Relaxed point defects in Mg2SnS4 (Pnma)

Each is one defect in a periodic cell, named by the atoms that it adds and removes. Nearby atoms may have rearranged, and its site needn't be the most stable one. Unless it was free, the lattice is the bulk crystal's, which may come from another functional.

In in place of one Sn atom (InMg16S32Sn7, charge -1), loosely relaxed in r2SCAN:
56
Lattice="0 7.5409 -6.2417 0 7.5409 6.2417 13.0101 0 0" pbc="T T T"
Mg 0.017 7.557 -6.18
S 2.198 7.552 -4.761
S 5.526 9.43 -4.666
S 8.673 7.565 -4.643
S 5.318 5.652 -4.35
In 1.171 9.427 -3.557
Mg 2.976 5.712 -3.177
Mg 10.063 9.426 -3.16
Mg 6.499 7.542 -3.119
Mg 6.497 11.312 -3.118
Sn 11.857 5.662 -2.655
S 7.723 9.427 -1.909
S 4.324 3.785 -1.616
S 0.982 5.654 -1.551
S 7.478 5.654 -1.57
S 4.322 7.508 -1.604
S 4.316 11.344 -1.602
S 0.981 13.202 -1.552
S 10.821 3.818 -1.516
S 10.814 7.508 -1.524
S 10.818 11.345 -1.524
S 1.181 1.884 -1.224
S 1.194 9.425 -1.171
Sn 5.32 5.636 -0.476
Sn 5.319 13.214 -0.476
Mg 9.514 5.657 -0.006
Mg 0.021 7.565 -0.01
Mg 3.446 9.418 -0.01
Mg 0.025 11.292 -0.011
Mg 9.514 13.196 -0.007
Mg 3.438 1.883 0.054
Mg 0.016 3.757 0.061
Sn 7.668 1.888 0.472
Sn 7.668 9.428 0.458
S 11.809 5.682 1.218
S 11.809 13.178 1.219
S 12.006 1.886 1.515
S 2.195 3.762 1.477
S 2.193 7.569 1.546
S 2.186 11.288 1.545
S 8.676 3.752 1.597
S 8.683 7.578 1.601
S 5.518 9.43 1.552
S 12.019 9.427 1.576
S 8.687 11.278 1.599
S 5.317 5.661 1.892
Sn 1.165 9.427 2.662
Mg 2.976 5.592 3.064
Mg 6.494 7.547 3.119
Mg 10.021 9.427 3.148
Mg 6.494 11.307 3.118
Sn 11.855 5.652 3.587
S 7.706 9.427 4.343
S 4.328 7.527 4.625
S 7.478 5.653 4.672
S 10.816 7.493 4.725

In in place of one Sn atom (InMg16S32Sn7, charge +1), relaxed in r2SCAN:
56
Lattice="0 7.5409 -6.2417 0 7.5409 6.2417 13.0101 0 0" pbc="T T T"
S 8.549 7.554 -4.656
S 5.455 9.43 -4.661
S 1.964 8.349 -4.587
S 5.271 5.65 -4.315
Mg 9.787 9.422 -3.292
Mg 6.435 7.549 -3.117
Mg 6.441 11.306 -3.117
In 13.002 9.439 -3.039
Mg 3.105 5.383 -2.907
Sn 11.92 5.64 -2.7
S 7.654 9.427 -1.91
S 11.061 7.671 -1.724
S 11.075 11.167 -1.73
S 10.803 3.864 -1.554
S 7.554 5.692 -1.577
S 4.305 7.444 -1.601
S 4.302 11.405 -1.601
S 7.554 13.157 -1.573
S 4.462 3.764 -1.53
S 1.026 5.604 -1.527
S 1.247 1.88 -1.308
S 1.282 9.418 -1.067
Sn 5.435 5.686 -0.43
Sn 5.433 13.164 -0.43
Mg 3.559 1.883 -0.103
Mg 12.965 0.131 -0.024
Mg 12.96 3.634 -0.029
Mg 0.112 7.538 0.041
Mg 3.592 9.426 -0.026
Mg 0.117 11.306 0.043
Mg 9.513 5.564 0.057
Mg 9.509 13.299 0.067
Sn 7.569 1.889 0.431
Sn 7.727 9.429 0.451
S 11.887 5.639 1.171
S 11.889 13.213 1.169
S 11.628 1.879 1.25
S 8.556 3.761 1.584
S 2.266 7.54 1.559
S 8.75 7.563 1.565
S 5.584 9.43 1.557
S 12.025 9.421 1.558
S 2.263 11.305 1.562
S 8.758 11.292 1.564
S 1.958 2.969 1.651
S 5.276 5.661 1.928
Sn 1.18 9.42 2.595
Mg 6.589 7.52 3.1
Mg 10.051 9.424 3.123
Mg 6.59 11.335 3.098
Mg 3.105 5.92 3.332
Sn 11.919 5.666 3.543
S 7.75 9.427 4.315
S 1.024 5.699 4.714
S 10.8 7.441 4.691
S 4.464 7.545 4.707

In in place of one Sn atom (InMg16S32Sn7, charge +3, atomic moments summing to 1.3 μB), loosely relaxed in r2SCAN:
56
Lattice="0 7.5409 -6.2417 0 7.5409 6.2417 13.0101 0 0" pbc="T T T"
S 8.552 7.519 -4.683
S 5.456 9.364 -4.698
S 5.262 5.618 -4.329
S 2.388 9.842 -4.04
Mg 9.692 9.38 -3.364
Mg 6.433 7.493 -3.126
Mg 6.438 11.258 -3.118
Mg 3.129 5.317 -2.888
Sn 11.866 5.609 -2.733
In 12.649 9.367 -2.718
S 7.612 9.375 -1.936
S 10.991 7.638 -1.721
S 10.99 11.104 -1.729
S 4.502 3.734 -1.564
S 10.754 3.827 -1.598
S 0.987 5.617 -1.583
S 7.562 5.658 -1.606
S 4.279 7.397 -1.602
S 4.28 11.335 -1.588
S 7.539 13.095 -1.593
S 0.962 13.201 -1.54
S 1.299 1.802 -1.092
S 1.338 9.4 -1.102
Sn 5.46 5.654 -0.438
Sn 5.432 13.098 -0.438
Mg 3.729 1.84 -0.239
Mg 12.849 3.678 -0.147
Mg 3.662 9.37 0.021
Mg 9.443 5.506 0.068
Mg 0.183 7.488 0.128
Mg 0.186 11.293 0.134
Mg 9.435 13.243 0.07
Sn 7.573 1.833 0.373
Sn 7.713 9.375 0.419
S 11.838 5.615 1.137
S 11.85 13.169 1.143
S 11.843 1.841 1.298
S 2.156 4.065 1.437
S 8.758 7.525 1.532
S 8.769 11.229 1.53
S 8.549 3.693 1.556
S 2.3 7.541 1.603
S 5.601 9.381 1.572
S 12.127 9.383 1.62
S 2.286 11.236 1.627
S 5.298 5.608 1.915
Sn 1.254 9.375 2.738
Mg 10.017 9.382 3.035
Mg 6.608 7.466 3.087
Mg 6.622 11.31 3.057
Mg 3.085 5.822 3.314
Sn 11.869 5.587 3.504
S 7.745 9.384 4.275
S 10.688 7.354 4.609
S 4.448 7.452 4.671
Mg 12.722 7.572 6.03

In in place of one Sn atom (InMg16S32Sn7, charge +2, atomic moments summing to 0.6 μB), loosely relaxed in r2SCAN:
56
Lattice="0 7.5409 -6.2417 0 7.5409 6.2417 13.0101 0 0" pbc="T T T"
S 8.55 7.56 -4.656
S 5.481 9.433 -4.653
S 2.088 8.418 -4.507
S 5.262 5.656 -4.311
Mg 9.744 9.421 -3.318
Mg 6.429 7.549 -3.111
Mg 6.436 11.312 -3.111
Mg 3.115 5.338 -2.881
In 12.857 9.442 -2.923
Sn 11.902 5.667 -2.725
S 7.637 9.429 -1.913
S 11.071 7.711 -1.747
S 11.076 11.143 -1.748
S 10.737 3.901 -1.605
S 7.548 5.703 -1.578
S 4.283 7.444 -1.601
S 4.282 11.414 -1.602
S 7.551 13.15 -1.574
S 4.485 3.763 -1.522
S 1.001 5.593 -1.537
S 1.27 1.882 -1.201
S 1.307 9.416 -1.08
Sn 5.436 5.7 -0.423
Sn 5.437 13.156 -0.423
Mg 3.663 1.884 -0.115
Mg 12.803 3.671 -0.134
Mg 3.611 9.433 -0.011
Mg 9.461 5.556 0.079
Mg 0.138 7.549 0.069
Mg 0.142 11.298 0.071
Mg 9.464 13.301 0.083
Sn 7.579 1.889 0.414
Sn 7.71 9.431 0.442
S 11.866 5.648 1.148
S 11.871 13.205 1.146
S 11.682 1.884 1.242
S 8.558 3.753 1.587
S 2.264 7.558 1.59
S 8.747 7.569 1.554
S 5.579 9.433 1.565
S 12.052 9.424 1.593
S 2.261 11.296 1.594
S 8.754 11.289 1.554
S 2.074 2.895 1.749
S 5.266 5.66 1.931
Sn 1.194 9.424 2.66
Mg 6.599 7.514 3.093
Mg 10.017 9.43 3.072
Mg 6.598 11.344 3.093
Mg 3.117 5.976 3.359
Sn 11.899 5.652 3.519
S 7.748 9.429 4.305
S 10.737 7.416 4.642
S 1 5.713 4.701
S 4.491 7.552 4.714
Mg 12.805 7.638 6.112
